Relaxed crystal structures

YO(NO3) (Pcca), relaxed in r2SCAN+D4:
{"group": "Pcca", "cell": {"a": 5.455, "b": 9.272, "c": 5.457}, "sites": [["Y", "4c", 0, 0.1215, 0.25], ["N", "4c", 0, 0.6462, 0.25], ["O", "4c", 0, 0.5177, 0.25], ["O", "4d", 0.25, 0, 0.0105], ["O", "8f", 0.1404, 0.2802, 0.8922]]}

Zn(NO3)2·2H2O (P21/c), relaxed in r2SCAN+D4:
{"group": "P2_1/c", "cell": {"a": 5.598, "b": 5.946, "c": 8.463, "beta": 89.22}, "sites": [["Zn", "2a", 0, 0, 0], ["N", "4e", 0.2533, 0.1509, 0.6988], ["H", "4e", 0.2046, 0.6699, 0.8905], ["H", "4e", 0.4103, 0.718, 0.4813], ["O", "4e", 0.0488, 0.1145, 0.7588], ["O", "4e", 0.24, 0.753, 0.4887], ["O", "4e", 0.2653, 0.2338, 0.0719], ["O", "4e", 0.4349, 0.0792, 0.7584]]}

LiNO2·H2O (P21/c), relaxed in r2SCAN+D4:
{"group": "P2_1/c", "cell": {"a": 3.263, "b": 14.08, "c": 6.391, "beta": 108.53}, "sites": [["Li", "4e", 0.1257, 0.165, 0.3613], ["N", "4e", 0.2559, 0.1392, 0.7751], ["H", "4e", 0.4193, 0.5379, 0.2388], ["H", "4e", 0.5648, 0.6155, 0.4289], ["O", "4e", 0.1167, 0.2171, 0.6846], ["O", "4e", 0.3153, 0.0778, 0.6466], ["O", "4e", 0.451, 0.6067, 0.2678]]}

AgHg2O2(NO3) (Pnma), relaxed in r2SCAN+D4:
{"group": "Pnma", "cell": {"a": 6.117, "b": 6.717, "c": 12.517}, "sites": [["Ag", "4c", 0.2879, 0.25, 0.1504], ["Hg", "8d", 0.2064, 0.4995, 0.3976], ["N", "4c", 0.294, 0.25, 0.6449], ["O", "4c", 0.1678, 0.25, 0.723], ["O", "4c", 0.3241, 0.25, 0.327], ["O", "4c", 0.3911, 0.25, 0.9748], ["O", "8d", 0.1418, 0.589, 0.1046]]}

Ag(NO3)2 (C2/c), relaxed in r2SCAN+D4:
{"group": "C2/c", "cell": {"a": 8.326, "b": 9.406, "c": 7.335, "beta": 119.69}, "sites": [["Ag", "4e", 0, 0.0911, 0.25], ["N", "8f", 0.2419, 0.3443, 0.2115], ["O", "8f", 0.123, 0.0769, 0.6586], ["O", "8f", 0.1496, 0.3734, 0.0277], ["O", "8f", 0.2209, 0.2366, 0.299]]}

BiO(NO3) (Aem2), relaxed in r2SCAN+D4:
{"group": "Aem2", "cell": {"a": 9.526, "b": 5.769, "c": 5.79}, "sites": [["Bi", "4c", 0.1272, 0.25, 0], ["N", "4c", 0.3563, 0.25, 0.3543], ["O", "4a", 0, 0, 0.205], ["O", "4c", 0.4601, 0.25, 0.4693], ["O", "8d", 0.2953, 0.0629, 0.2863]]}

BiO(NO3) (Pcca), relaxed in r2SCAN+D4:
{"group": "Pcca", "cell": {"a": 5.638, "b": 9.281, "c": 5.655}, "sites": [["Bi", "4c", 0, 0.1313, 0.25], ["N", "4c", 0, 0.6384, 0.25], ["O", "4c", 0, 0.5094, 0.25], ["O", "4d", 0.25, 0, 0.0143], ["O", "8f", 0.1349, 0.2883, 0.8875]]}

PrO(NO3) (Aem2), relaxed in r2SCAN+D4:
{"group": "Aem2", "cell": {"a": 9.456, "b": 5.774, "c": 5.837}, "sites": [["Pr", "4c", 0.1283, 0.25, 0], ["N", "4c", 0.3564, 0.25, 0.3921], ["O", "4a", 0, 0, 0.2411], ["O", "4c", 0.4582, 0.25, 0.5133], ["O", "8d", 0.2971, 0.0631, 0.3211]]}

PrO(NO3) (Pcca), relaxed in r2SCAN+D4:
{"group": "Pcca", "cell": {"a": 5.757, "b": 9.116, "c": 5.758}, "sites": [["Pr", "4c", 0, 0.1329, 0.25], ["N", "4c", 0, 0.6327, 0.25], ["O", "4c", 0, 0.501, 0.25], ["O", "4d", 0.25, 0, 0.0089], ["O", "8f", 0.132, 0.2931, 0.8848]]}
